Relaxed structures from a DFT study of Cl substituting for Mo at the coincidence interface of tetragonal MoSi2(110) with N-terminated wurtzite AlN(000-1)

They can include metastable forms and reference structures, such as a clean host or a free molecule. Learned potentials proposed many of the starting structures, and made any amorphous part.

A slab (Al36ClMo26N36Si54, net moment 6.1 μB), relaxed in r2SCAN with the first 30 atoms held:
153
Lattice="9.0347 0 0 4.4959 7.8367 0 0 0 37.78" pbc="T T F"
N 1.298 1.207 13.974
N 8.833 3.816 14.021
N 7.306 6.453 14.024
N 4.281 1.218 14.091
N 7.326 1.229 14.098
N 2.79 3.796 14.084
N 5.795 3.817 14.109
N 4.314 6.432 14.093
N 10.301 6.428 14.138
Al 2.757 0.34 14.695
Al 8.858 0.356 14.735
Al 10.304 2.911 14.682
Al 5.811 0.359 14.801
Al 4.296 2.95 14.805
Al 7.338 2.995 14.759
Al 8.756 5.531 14.757
Al 5.85 5.563 14.759
Al 11.84 5.551 14.793
Si 12.154 7.495 17.202
Mo 0.936 0.997 17.265
Si 7.702 2.291 17.278
Si 9.954 3.616 17.256
Mo 7.682 4.904 17.3
Si 5.426 6.222 17.276
Si 9.951 6.218 17.268
Si 7.698 7.517 17.259
Mo 5.437 1.001 17.413
Si 3.211 2.314 17.371
Si 5.39 3.575 17.36
Mo 3.178 4.898 17.41
N 5.815 0.337 6.5
N 10.325 2.952 6.505
N 5.798 5.564 6.502
N 4.301 2.95 6.749
N 11.822 5.565 6.749
N 2.804 0.339 6.754
N 8.824 0.337 6.755
N 7.312 2.95 6.75
N 8.813 5.565 6.752
Al 4.383 1.169 7.102
Al 7.246 1.169 7.107
Al 1.295 1.293 7.095
Al 2.726 3.784 7.1
Al 8.888 3.782 7.097
Al 5.806 3.906 7.101
Al 4.364 6.392 7.105
Al 7.234 6.392 7.099
Al 10.318 6.52 7.108
N 1.294 1.206 9.039
N 4.314 1.214 9.042
N 7.317 1.212 9.047
N 2.803 3.83 9.041
N 5.807 3.821 9.04
N 8.812 3.826 9.038
N 4.29 6.433 9.046
N 7.308 6.433 9.039
N 10.322 6.437 9.048
Al 2.809 0.339 9.621
Al 8.82 0.335 9.634
Al 4.304 2.952 9.643
Al 7.31 2.951 9.641
Al 10.328 2.956 9.615
Al 5.799 5.561 9.637
Al 8.817 5.567 9.637
Al 5.815 0.338 9.658
Al 11.822 5.565 9.658
N 2.812 0.34 11.526
N 8.813 0.332 11.546
N 10.33 2.957 11.522
N 8.82 5.568 11.546
N 5.814 0.336 11.581
N 4.303 2.951 11.559
N 7.306 2.951 11.557
N 5.797 5.558 11.554
N 11.819 5.566 11.581
Al 1.296 1.209 12.087
Al 8.822 3.825 12.13
Al 7.309 6.438 12.132
Al 4.303 1.213 12.171
Al 7.32 1.215 12.183
Al 2.796 3.818 12.166
Al 5.803 3.821 12.177
Al 4.298 6.434 12.18
Al 10.311 6.432 12.21
Si 4.323 0.341 19.539
Si 8.852 0.349 19.483
Si 2.035 1.634 19.536
Si 6.564 1.639 19.539
Mo 8.826 2.95 19.541
Si 6.574 4.262 19.536
Si 11.087 4.261 19.538
Si 4.293 5.558 19.538
Si 8.804 5.553 19.502
Mo 6.556 6.869 19.54
Mo 4.304 2.947 19.613
Mo 11.078 6.871 19.565
Mo 0.924 0.99 21.809
Mo 5.445 0.991 21.823
Si 3.184 2.3 21.817
Si 7.712 2.302 21.799
Si 5.428 3.599 21.818
Si 9.941 3.597 21.806
Mo 3.174 4.91 21.823
Mo 7.693 4.911 21.809
Si 5.439 6.225 21.8
Si 9.96 6.223 21.792
Si 7.672 7.514 21.803
Si 12.193 7.516 21.797
Si 4.327 0.346 24.065
Si 8.846 0.346 24.076
Si 2.04 1.638 24.081
Si 6.563 1.637 24.073
Mo 8.829 2.948 24.069
Mo 4.306 2.95 24.072
Si 6.576 4.264 24.061
Si 11.092 4.262 24.076
Si 4.29 5.557 24.072
Si 8.812 5.558 24.052
Mo 6.557 6.874 24.071
Mo 11.076 6.868 24.07
Mo 5.449 1 26.317
Si 5.416 3.596 26.32
Si 9.939 3.597 26.34
Mo 3.177 4.904 26.331
Mo 7.683 4.909 26.297
Si 5.424 6.223 26.339
Si 9.953 6.223 26.339
Si 7.684 7.522 26.336
Si 12.195 7.514 26.338
Mo 0.921 0.993 26.36
Si 3.204 2.304 26.372
Si 7.705 2.301 26.354
Si 6.559 4.313 28.477
Si 8.788 5.545 28.539
Mo 6.564 6.883 28.54
Mo 11.017 6.851 28.534
Si 4.335 0.36 28.631
Si 6.568 1.529 28.602
Si 2.068 1.643 28.632
Mo 4.326 2.955 28.586
Mo 8.846 2.964 28.578
Si 11.102 4.228 28.629
Si 4.247 5.637 28.647
Si 8.853 0.356 28.704
Si 6.844 3.009 30.451
Si 5.776 5.235 30.635
Si 9.793 6.314 30.635
Mo 1.046 1.033 30.825
Si 3.091 2.483 30.76
Si 9.989 3.574 30.824
Mo 3.121 5.057 30.777
Si 7.408 7.063 30.912
Cl 12.912 7.303 31.984

A slab (Al36Mo27N36Si54, net moment 6.9 μB), relaxed in r2SCAN with the first 30 atoms held:
153
Lattice="9.0347 0 0 4.4959 7.8367 0 0 0 37.78" pbc="T T F"
N 1.298 1.207 13.974
N 8.833 3.816 14.021
N 7.306 6.453 14.024
N 4.281 1.218 14.091
N 7.326 1.229 14.098
N 2.79 3.796 14.084
N 5.795 3.817 14.109
N 4.314 6.432 14.093
N 10.301 6.428 14.138
Al 2.757 0.34 14.695
Al 8.858 0.356 14.735
Al 10.304 2.911 14.682
Al 5.811 0.359 14.801
Al 4.296 2.95 14.805
Al 7.338 2.995 14.759
Al 8.756 5.531 14.757
Al 5.85 5.563 14.759
Al 11.84 5.551 14.793
Si 12.154 7.495 17.202
Mo 0.936 0.997 17.265
Si 7.702 2.291 17.278
Si 9.954 3.616 17.256
Mo 7.682 4.904 17.3
Si 5.426 6.222 17.276
Si 9.951 6.218 17.268
Si 7.698 7.517 17.259
Mo 5.437 1.001 17.413
Si 3.211 2.314 17.371
Si 5.39 3.575 17.36
Mo 3.178 4.898 17.41
N 5.815 0.337 6.5
N 10.325 2.952 6.505
N 5.798 5.564 6.502
N 4.301 2.95 6.748
N 11.822 5.565 6.749
N 2.804 0.339 6.754
N 8.824 0.337 6.755
N 7.311 2.95 6.75
N 8.813 5.565 6.752
Al 4.383 1.169 7.102
Al 7.246 1.169 7.107
Al 1.295 1.293 7.095
Al 2.726 3.784 7.099
Al 8.888 3.782 7.097
Al 5.806 3.906 7.101
Al 4.364 6.392 7.106
Al 7.234 6.392 7.099
Al 10.318 6.52 7.108
N 1.294 1.206 9.038
N 4.314 1.214 9.042
N 7.317 1.212 9.047
N 2.803 3.83 9.041
N 5.807 3.821 9.04
N 8.812 3.826 9.038
N 4.29 6.432 9.046
N 7.308 6.433 9.039
N 10.322 6.437 9.047
Al 2.809 0.339 9.621
Al 8.819 0.335 9.634
Al 4.304 2.952 9.643
Al 7.31 2.951 9.641
Al 10.327 2.956 9.615
Al 5.799 5.561 9.637
Al 8.817 5.567 9.637
Al 5.815 0.338 9.658
Al 11.822 5.565 9.658
N 2.812 0.34 11.526
N 8.813 0.332 11.546
N 10.33 2.957 11.522
N 8.819 5.568 11.546
N 5.814 0.336 11.581
N 4.303 2.951 11.559
N 7.306 2.951 11.557
N 5.797 5.558 11.554
N 11.819 5.565 11.582
Al 1.296 1.209 12.087
Al 8.822 3.825 12.129
Al 7.309 6.438 12.132
Al 4.303 1.213 12.171
Al 7.32 1.215 12.183
Al 2.796 3.818 12.166
Al 5.803 3.821 12.177
Al 4.298 6.434 12.18
Al 10.311 6.432 12.21
Si 4.324 0.341 19.538
Si 8.851 0.349 19.48
Si 2.035 1.634 19.534
Si 6.563 1.639 19.538
Mo 8.826 2.95 19.543
Si 6.574 4.263 19.536
Si 11.087 4.261 19.537
Si 4.292 5.557 19.538
Si 8.803 5.553 19.501
Mo 6.556 6.869 19.542
Mo 4.305 2.948 19.614
Mo 11.078 6.871 19.567
Mo 0.924 0.99 21.809
Mo 5.445 0.991 21.826
Si 3.187 2.302 21.816
Si 7.712 2.303 21.799
Si 5.43 3.6 21.82
Si 9.94 3.598 21.804
Mo 3.174 4.91 21.827
Mo 7.693 4.91 21.815
Si 5.44 6.224 21.797
Si 9.958 6.221 21.794
Si 7.673 7.513 21.799
Si 12.191 7.516 21.791
Si 4.327 0.345 24.06
Si 8.843 0.347 24.066
Si 2.04 1.639 24.066
Si 6.563 1.641 24.067
Mo 8.829 2.944 24.077
Mo 4.311 2.951 24.084
Si 6.58 4.264 24.079
Si 11.088 4.261 24.073
Si 4.291 5.558 24.064
Si 8.803 5.552 24.068
Mo 6.553 6.875 24.072
Mo 11.07 6.869 24.073
Mo 0.925 0.988 26.347
Mo 5.456 0.996 26.333
Si 3.19 2.308 26.326
Mo 3.169 4.914 26.331
Mo 7.689 4.909 26.325
Si 5.444 6.213 26.326
Si 9.938 6.205 26.316
Si 7.678 7.511 26.323
Si 12.193 7.523 26.313
Si 7.7 2.306 26.359
Si 5.443 3.612 26.362
Si 9.924 3.586 26.358
Si 4.326 0.375 28.521
Mo 11.051 6.905 28.549
Si 8.936 0.348 28.613
Si 2.097 1.675 28.619
Mo 4.287 2.988 28.568
Mo 8.815 2.964 28.593
Si 11.061 4.306 28.563
Si 4.316 5.556 28.586
Mo 6.577 6.87 28.559
Si 6.5 1.733 28.678
Si 8.775 5.534 28.681
Si 6.587 4.259 28.755
Mo 7.405 0.311 30.602
Si 9.989 3.618 30.725
Mo 3.056 5.045 30.697
Mo 1.131 0.989 30.763
Si 5.061 6.46 30.809
Si 3.208 2.487 30.9
Si 9.939 6.439 30.858
Si 7.524 7.155 30.852
Si 5.262 3.66 30.98

A slab (Al36ClMo26N36Si54, net moment 6.1 μB), relaxed in r2SCAN with the first 30 atoms held:
153
Lattice="9.0347 0 0 4.4959 7.8367 0 0 0 37.78" pbc="T T F"
N 1.298 1.207 13.974
N 8.833 3.816 14.021
N 7.306 6.453 14.024
N 4.281 1.218 14.091
N 7.326 1.229 14.098
N 2.79 3.796 14.084
N 5.795 3.817 14.109
N 4.314 6.432 14.093
N 10.301 6.428 14.138
Al 2.757 0.34 14.695
Al 8.858 0.356 14.735
Al 10.304 2.911 14.682
Al 5.811 0.359 14.801
Al 4.296 2.95 14.805
Al 7.338 2.995 14.759
Al 8.756 5.531 14.757
Al 5.85 5.563 14.759
Al 11.84 5.551 14.793
Si 12.154 7.495 17.202
Mo 0.936 0.997 17.265
Si 7.702 2.291 17.278
Si 9.954 3.616 17.256
Mo 7.682 4.904 17.3
Si 5.426 6.222 17.276
Si 9.951 6.218 17.268
Si 7.698 7.517 17.259
Mo 5.437 1.001 17.413
Si 3.211 2.314 17.371
Si 5.39 3.575 17.36
Mo 3.178 4.898 17.41
N 5.815 0.337 6.5
N 10.325 2.952 6.506
N 5.798 5.564 6.502
N 4.301 2.95 6.748
N 11.822 5.565 6.749
N 2.804 0.339 6.754
N 8.824 0.337 6.755
N 7.311 2.95 6.75
N 8.813 5.565 6.752
Al 4.383 1.169 7.102
Al 7.246 1.169 7.107
Al 1.295 1.293 7.096
Al 2.726 3.784 7.1
Al 8.888 3.782 7.097
Al 5.806 3.906 7.101
Al 4.364 6.392 7.106
Al 7.234 6.392 7.099
Al 10.318 6.52 7.108
N 1.294 1.206 9.039
N 4.314 1.214 9.042
N 7.317 1.212 9.047
N 2.803 3.83 9.041
N 5.807 3.821 9.04
N 8.812 3.826 9.039
N 4.29 6.433 9.046
N 7.308 6.433 9.039
N 10.322 6.437 9.048
Al 2.809 0.339 9.621
Al 8.82 0.335 9.634
Al 4.304 2.952 9.643
Al 7.31 2.951 9.641
Al 10.327 2.956 9.615
Al 5.799 5.561 9.637
Al 8.817 5.567 9.637
Al 5.815 0.338 9.658
Al 11.822 5.565 9.658
N 2.812 0.34 11.526
N 8.813 0.332 11.546
N 10.33 2.957 11.522
N 8.819 5.568 11.546
N 5.814 0.336 11.581
N 4.303 2.951 11.559
N 7.306 2.951 11.557
N 5.797 5.558 11.554
N 11.819 5.566 11.582
Al 1.296 1.209 12.087
Al 8.822 3.825 12.13
Al 7.309 6.438 12.132
Al 4.303 1.213 12.171
Al 7.32 1.215 12.183
Al 2.796 3.818 12.166
Al 5.803 3.821 12.177
Al 4.298 6.434 12.18
Al 10.311 6.432 12.21
Si 4.323 0.34 19.539
Si 8.852 0.348 19.479
Si 2.035 1.633 19.534
Si 6.563 1.638 19.539
Mo 8.827 2.949 19.542
Si 6.575 4.262 19.536
Si 11.087 4.26 19.537
Si 4.293 5.557 19.537
Si 8.803 5.553 19.502
Mo 6.557 6.869 19.541
Mo 4.305 2.948 19.613
Mo 11.079 6.87 19.566
Mo 0.925 0.988 21.81
Mo 5.444 0.99 21.825
Si 3.187 2.299 21.812
Si 7.713 2.301 21.796
Si 5.431 3.599 21.82
Si 9.941 3.597 21.801
Mo 3.175 4.909 21.824
Mo 7.695 4.91 21.813
Si 5.441 6.223 21.796
Si 9.96 6.222 21.796
Si 7.674 7.511 21.806
Si 12.192 7.515 21.796
Si 4.33 0.344 24.078
Si 8.841 0.339 24.069
Si 2.042 1.635 24.061
Si 6.558 1.634 24.066
Mo 8.828 2.947 24.071
Mo 4.309 2.95 24.076
Si 6.579 4.263 24.072
Si 11.095 4.265 24.07
Si 4.293 5.56 24.067
Si 8.81 5.555 24.067
Mo 6.557 6.868 24.077
Mo 11.076 6.868 24.07
Mo 0.907 1 26.339
Mo 5.442 0.988 26.335
Si 3.188 2.305 26.345
Si 7.69 2.293 26.323
Si 5.425 3.595 26.324
Si 9.958 3.606 26.305
Mo 3.181 4.913 26.327
Mo 7.694 4.901 26.341
Si 7.678 7.518 26.324
Si 12.188 7.519 26.343
Si 5.423 6.212 26.367
Si 9.965 6.221 26.352
Mo 4.252 2.928 28.546
Mo 8.839 2.982 28.532
Si 11.095 4.313 28.543
Mo 6.592 6.845 28.511
Si 4.306 0.321 28.58
Si 8.767 0.4 28.598
Si 2.043 1.579 28.572
Si 6.559 4.21 28.595
Si 8.818 5.598 28.632
Mo 11.076 6.875 28.586
Si 6.491 1.682 28.739
Si 4.354 5.453 28.695
Si 2.861 2.624 30.601
Mo 9.529 1.941 30.677
Mo 4.419 6.875 30.661
Si 6.983 0.62 30.835
Si 8.619 4.373 30.82
Si 6.498 5.485 30.776
Si 2.208 0.041 30.877
Si 10.349 6.34 30.95
Cl 12.094 5.507 32.22

A slab (Al36Mo27N36Si54, net moment 6.1 μB), relaxed in r2SCAN with the first 30 atoms held:
153
Lattice="9.0347 0 0 4.4959 7.8367 0 0 0 37.78" pbc="T T F"
N 1.298 1.207 13.974
N 8.833 3.816 14.021
N 7.306 6.453 14.024
N 4.281 1.218 14.091
N 7.326 1.229 14.098
N 2.79 3.796 14.084
N 5.795 3.817 14.109
N 4.314 6.432 14.093
N 10.301 6.428 14.138
Al 2.757 0.34 14.695
Al 8.858 0.356 14.735
Al 10.304 2.911 14.682
Al 5.811 0.359 14.801
Al 4.296 2.95 14.805
Al 7.338 2.995 14.759
Al 8.756 5.531 14.757
Al 5.85 5.563 14.759
Al 11.84 5.551 14.793
Si 12.154 7.495 17.202
Mo 0.936 0.997 17.265
Si 7.702 2.291 17.278
Si 9.954 3.616 17.256
Mo 7.682 4.904 17.3
Si 5.426 6.222 17.276
Si 9.951 6.218 17.268
Si 7.698 7.517 17.259
Mo 5.437 1.001 17.413
Si 3.211 2.314 17.371
Si 5.39 3.575 17.36
Mo 3.178 4.898 17.41
N 5.815 0.337 6.5
N 10.325 2.952 6.505
N 5.798 5.563 6.503
N 4.301 2.95 6.749
N 11.822 5.565 6.749
N 2.804 0.339 6.754
N 8.823 0.337 6.755
N 7.311 2.95 6.75
N 8.813 5.565 6.752
Al 4.383 1.169 7.102
Al 7.246 1.169 7.107
Al 1.295 1.293 7.095
Al 2.726 3.784 7.099
Al 8.888 3.782 7.097
Al 5.806 3.906 7.101
Al 4.364 6.392 7.106
Al 7.233 6.392 7.099
Al 10.318 6.52 7.108
N 1.294 1.206 9.038
N 4.314 1.214 9.042
N 7.317 1.212 9.047
N 2.803 3.83 9.041
N 5.807 3.82 9.04
N 8.812 3.826 9.039
N 4.29 6.432 9.046
N 7.308 6.433 9.039
N 10.322 6.437 9.047
Al 2.809 0.339 9.621
Al 8.819 0.335 9.634
Al 4.303 2.952 9.643
Al 7.31 2.951 9.641
Al 10.327 2.956 9.615
Al 5.799 5.561 9.637
Al 8.817 5.567 9.637
Al 5.815 0.338 9.658
Al 11.822 5.565 9.658
N 2.812 0.34 11.526
N 8.813 0.332 11.546
N 10.33 2.957 11.522
N 8.819 5.568 11.546
N 5.814 0.336 11.581
N 4.303 2.951 11.559
N 7.306 2.951 11.557
N 5.797 5.557 11.554
N 11.819 5.565 11.582
Al 1.296 1.209 12.087
Al 8.822 3.825 12.13
Al 7.309 6.438 12.132
Al 4.303 1.213 12.172
Al 7.32 1.215 12.183
Al 2.796 3.818 12.166
Al 5.803 3.821 12.177
Al 4.298 6.434 12.18
Al 10.311 6.432 12.21
Si 4.323 0.341 19.538
Si 8.851 0.348 19.478
Si 2.034 1.633 19.532
Si 6.562 1.638 19.538
Mo 8.826 2.95 19.545
Si 6.575 4.263 19.535
Si 11.088 4.262 19.536
Si 4.291 5.558 19.536
Si 8.803 5.553 19.501
Mo 6.556 6.869 19.544
Mo 4.305 2.948 19.615
Mo 11.078 6.871 19.57
Mo 0.923 0.988 21.814
Mo 5.443 0.991 21.831
Si 3.187 2.301 21.811
Si 7.711 2.302 21.794
Si 5.43 3.6 21.817
Si 9.94 3.598 21.797
Mo 3.174 4.91 21.829
Mo 7.695 4.911 21.819
Si 5.441 6.224 21.797
Si 9.96 6.223 21.796
Si 7.673 7.512 21.799
Si 12.188 7.514 21.796
Si 4.324 0.34 24.073
Si 8.841 0.34 24.063
Si 2.043 1.637 24.056
Si 6.552 1.633 24.064
Mo 8.827 2.949 24.073
Mo 4.304 2.955 24.086
Si 6.58 4.267 24.071
Si 11.092 4.268 24.062
Si 4.288 5.561 24.067
Si 8.812 5.559 24.073
Mo 6.558 6.87 24.081
Mo 11.073 6.866 24.09
Mo 0.917 0.989 26.332
Mo 5.439 0.987 26.339
Si 3.187 2.306 26.338
Si 7.691 2.288 26.285
Si 5.42 3.599 26.317
Si 9.968 3.608 26.302
Mo 7.698 4.905 26.343
Si 5.438 6.217 26.32
Mo 3.173 4.92 26.36
Si 9.953 6.228 26.396
Si 7.685 7.512 26.354
Si 12.175 7.519 26.357
Si 8.792 0.449 28.538
Mo 8.836 2.953 28.487
Si 6.604 4.185 28.543
Mo 6.561 6.84 28.535
Si 2.098 1.596 28.576
Si 6.481 1.679 28.613
Mo 4.286 2.948 28.565
Si 11.025 4.286 28.647
Si 4.32 5.5 28.564
Si 4.313 0.321 28.666
Mo 11.081 6.905 28.671
Si 8.81 5.627 28.763
Mo 9.593 2.113 30.645
Mo 4.537 7.021 30.576
Si 8.239 4.306 30.707
Mo 3.327 4.6 30.723
Si 5.871 4.893 30.748
Si 2.303 0.059 30.833
Si 7.264 0.909 30.808
Si 3.206 2.193 30.892
Si 11.043 6.601 31.288

A slab (Al36ClMo26N36Si54, net moment 6.1 μB), relaxed in r2SCAN with the first 30 atoms held:
153
Lattice="9.0347 0 0 4.4959 7.8367 0 0 0 37.78" pbc="T T F"
N 1.298 1.207 13.974
N 8.833 3.816 14.021
N 7.306 6.453 14.024
N 4.281 1.218 14.091
N 7.326 1.229 14.098
N 2.79 3.796 14.084
N 5.795 3.817 14.109
N 4.314 6.432 14.093
N 10.301 6.428 14.138
Al 2.757 0.34 14.695
Al 8.858 0.356 14.735
Al 10.304 2.911 14.682
Al 5.811 0.359 14.801
Al 4.296 2.95 14.805
Al 7.338 2.995 14.759
Al 8.756 5.531 14.757
Al 5.85 5.563 14.759
Al 11.84 5.551 14.793
Si 12.154 7.495 17.202
Mo 0.936 0.997 17.265
Si 7.702 2.291 17.278
Si 9.954 3.616 17.256
Mo 7.682 4.904 17.3
Si 5.426 6.222 17.276
Si 9.951 6.218 17.268
Si 7.698 7.517 17.259
Mo 5.437 1.001 17.413
Si 3.211 2.314 17.371
Si 5.39 3.575 17.36
Mo 3.178 4.898 17.41
N 5.815 0.337 6.5
N 10.325 2.952 6.505
N 5.798 5.564 6.502
N 4.302 2.95 6.748
N 11.822 5.565 6.749
N 2.804 0.339 6.754
N 8.824 0.337 6.755
N 7.312 2.95 6.75
N 8.813 5.565 6.752
Al 4.383 1.169 7.102
Al 7.246 1.169 7.107
Al 1.295 1.293 7.096
Al 2.726 3.784 7.1
Al 8.888 3.782 7.097
Al 5.806 3.906 7.101
Al 4.364 6.392 7.106
Al 7.234 6.392 7.099
Al 10.318 6.52 7.108
N 1.294 1.206 9.038
N 4.314 1.214 9.042
N 7.317 1.212 9.047
N 2.803 3.83 9.041
N 5.807 3.821 9.04
N 8.812 3.826 9.038
N 4.29 6.433 9.046
N 7.308 6.433 9.039
N 10.322 6.437 9.047
Al 2.809 0.339 9.621
Al 8.82 0.335 9.634
Al 4.304 2.952 9.643
Al 7.31 2.951 9.641
Al 10.328 2.956 9.615
Al 5.799 5.561 9.637
Al 8.817 5.567 9.637
Al 5.815 0.338 9.658
Al 11.822 5.565 9.658
N 2.812 0.34 11.526
N 8.813 0.332 11.546
N 10.33 2.957 11.522
N 8.82 5.568 11.546
N 5.814 0.336 11.581
N 4.303 2.951 11.559
N 7.306 2.951 11.557
N 5.797 5.558 11.554
N 11.819 5.566 11.581
Al 1.296 1.209 12.087
Al 8.822 3.825 12.13
Al 7.309 6.438 12.132
Al 4.303 1.213 12.171
Al 7.321 1.215 12.183
Al 2.796 3.818 12.166
Al 5.803 3.821 12.177
Al 4.298 6.434 12.18
Al 10.311 6.432 12.21
Si 4.323 0.34 19.54
Si 8.851 0.348 19.481
Si 2.036 1.634 19.535
Si 6.563 1.639 19.54
Mo 8.827 2.949 19.541
Si 6.574 4.262 19.537
Si 11.086 4.261 19.538
Si 4.293 5.558 19.537
Si 8.803 5.553 19.502
Mo 6.556 6.87 19.541
Mo 4.304 2.948 19.613
Mo 11.078 6.87 19.566
Mo 0.924 0.989 21.81
Mo 5.444 0.991 21.824
Si 3.184 2.299 21.815
Si 7.711 2.301 21.8
Si 5.429 3.599 21.82
Si 9.941 3.598 21.802
Mo 3.174 4.91 21.824
Mo 7.694 4.911 21.811
Si 5.44 6.224 21.799
Si 9.96 6.223 21.797
Si 7.673 7.514 21.803
Si 12.193 7.517 21.793
Si 4.327 0.347 24.075
Si 8.843 0.344 24.075
Si 2.041 1.637 24.076
Si 6.561 1.634 24.074
Mo 4.308 2.949 24.072
Mo 8.823 2.952 24.07
Si 6.577 4.264 24.066
Si 11.092 4.261 24.07
Si 4.29 5.558 24.069
Si 8.809 5.557 24.063
Mo 6.559 6.866 24.07
Mo 11.074 6.87 24.067
Mo 0.926 0.991 26.324
Mo 5.444 0.991 26.332
Si 7.711 2.297 26.337
Si 5.423 3.601 26.315
Si 9.942 3.595 26.342
Mo 3.174 4.91 26.318
Mo 7.692 4.909 26.339
Si 5.44 6.224 26.341
Si 9.96 6.219 26.314
Si 7.672 7.521 26.336
Si 3.169 2.293 26.362
Si 12.213 7.525 26.361
Mo 4.318 2.94 28.519
Mo 8.822 2.99 28.542
Mo 6.561 6.828 28.54
Mo 11.065 6.878 28.52
Si 4.323 0.295 28.611
Si 6.564 1.687 28.611
Si 6.573 4.177 28.579
Si 11.056 4.26 28.564
Si 4.327 5.558 28.565
Si 8.811 5.642 28.579
Si 8.809 0.439 28.692
Si 2.079 1.542 28.694
Si 6.538 0.412 30.7
Si 4.358 1.574 30.7
Mo 2.132 2.941 30.71
Si 4.271 4.293 30.699
Si 8.759 4.315 30.658
Si 6.628 5.506 30.657
Si 11.116 5.525 30.698
Mo 4.218 6.877 30.71
Cl 0.929 0.991 32.008

A slab (Al36Mo27N36Si54, net moment 5.9 μB), relaxed in r2SCAN with the first 30 atoms held:
153
Lattice="9.0347 0 0 4.4959 7.8367 0 0 0 37.78" pbc="T T F"
N 1.298 1.207 13.974
N 8.833 3.816 14.021
N 7.306 6.453 14.024
N 4.281 1.218 14.091
N 7.326 1.229 14.098
N 2.79 3.796 14.084
N 5.795 3.817 14.109
N 4.314 6.432 14.093
N 10.301 6.428 14.138
Al 2.757 0.34 14.695
Al 8.858 0.356 14.735
Al 10.304 2.911 14.682
Al 5.811 0.359 14.801
Al 4.296 2.95 14.805
Al 7.338 2.995 14.759
Al 8.756 5.531 14.757
Al 5.85 5.563 14.759
Al 11.84 5.551 14.793
Si 12.154 7.495 17.202
Mo 0.936 0.997 17.265
Si 7.702 2.291 17.278
Si 9.954 3.616 17.256
Mo 7.682 4.904 17.3
Si 5.426 6.222 17.276
Si 9.951 6.218 17.268
Si 7.698 7.517 17.259
Mo 5.437 1.001 17.413
Si 3.211 2.314 17.371
Si 5.39 3.575 17.36
Mo 3.178 4.898 17.41
N 5.815 0.337 6.5
N 10.325 2.952 6.505
N 5.798 5.564 6.502
N 4.301 2.95 6.749
N 7.311 2.95 6.75
N 11.822 5.565 6.749
N 2.804 0.339 6.754
N 8.824 0.337 6.755
N 8.813 5.565 6.752
Al 4.383 1.169 7.102
Al 7.246 1.169 7.107
Al 1.295 1.293 7.096
Al 2.726 3.784 7.1
Al 8.888 3.782 7.097
Al 5.806 3.906 7.101
Al 4.364 6.392 7.106
Al 7.233 6.392 7.099
Al 10.318 6.52 7.108
N 1.294 1.206 9.038
N 4.314 1.214 9.041
N 7.317 1.212 9.046
N 2.803 3.83 9.041
N 5.807 3.821 9.04
N 8.812 3.826 9.038
N 4.29 6.432 9.046
N 7.308 6.433 9.039
N 10.322 6.437 9.047
Al 2.809 0.339 9.621
Al 8.819 0.335 9.634
Al 4.304 2.952 9.643
Al 7.31 2.951 9.641
Al 10.328 2.956 9.615
Al 5.799 5.561 9.638
Al 8.817 5.567 9.637
Al 5.815 0.338 9.658
Al 11.822 5.565 9.658
N 2.812 0.34 11.526
N 8.813 0.332 11.546
N 10.33 2.957 11.522
N 8.819 5.568 11.546
N 5.814 0.336 11.581
N 4.303 2.951 11.559
N 7.306 2.951 11.557
N 5.797 5.557 11.554
N 11.819 5.565 11.581
Al 1.296 1.209 12.087
Al 8.822 3.825 12.13
Al 7.309 6.438 12.132
Al 4.303 1.213 12.171
Al 7.32 1.215 12.183
Al 2.796 3.818 12.166
Al 5.803 3.821 12.177
Al 4.298 6.434 12.18
Al 10.311 6.432 12.21
Si 4.323 0.341 19.539
Si 8.852 0.349 19.48
Si 2.035 1.634 19.533
Si 6.563 1.639 19.539
Mo 8.826 2.95 19.543
Si 6.575 4.263 19.536
Si 11.086 4.261 19.537
Si 4.293 5.558 19.536
Si 8.803 5.553 19.502
Mo 6.557 6.869 19.543
Mo 4.305 2.948 19.614
Mo 11.078 6.871 19.568
Mo 0.923 0.991 21.812
Mo 5.444 0.991 21.828
Si 3.186 2.299 21.815
Si 7.711 2.302 21.8
Si 5.43 3.599 21.818
Si 9.94 3.598 21.801
Mo 3.174 4.91 21.825
Mo 7.695 4.91 21.816
Si 5.441 6.224 21.797
Si 9.959 6.222 21.796
Si 7.674 7.514 21.801
Si 12.191 7.516 21.792
Si 4.331 0.345 24.071
Si 8.84 0.344 24.062
Si 2.038 1.635 24.075
Si 6.561 1.636 24.077
Mo 8.826 2.949 24.081
Mo 4.309 2.954 24.074
Si 6.579 4.265 24.072
Si 11.09 4.261 24.064
Si 4.29 5.557 24.062
Si 8.806 5.557 24.07
Mo 6.556 6.871 24.073
Mo 11.077 6.866 24.071
Mo 0.931 0.972 26.348
Mo 5.449 0.993 26.326
Si 3.191 2.292 26.319
Si 7.713 2.304 26.347
Si 5.441 3.594 26.331
Si 9.934 3.598 26.346
Mo 3.176 4.901 26.329
Mo 7.687 4.919 26.346
Si 5.436 6.215 26.317
Si 9.954 6.223 26.327
Si 7.674 7.519 26.335
Si 12.214 7.523 26.338
Mo 4.341 2.894 28.518
Mo 8.831 3.001 28.546
Si 4.327 5.489 28.525
Mo 11.066 6.926 28.497
Si 4.329 0.316 28.627
Si 2.076 1.669 28.564
Si 6.59 1.669 28.613
Si 11.033 4.33 28.558
Si 8.819 5.632 28.645
Mo 6.532 6.841 28.602
Si 6.582 4.203 28.669
Si 8.805 0.471 28.787
Mo 1.688 0.339 30.716
Mo 2.181 3.072 30.669
Si 4.489 4.136 30.659
Si 8.712 4.26 30.736
Si 10.687 5.677 30.674
Mo 4.087 6.651 30.694
Si 6.478 0.286 30.824
Si 4.235 1.482 30.817
Si 6.633 5.64 30.935
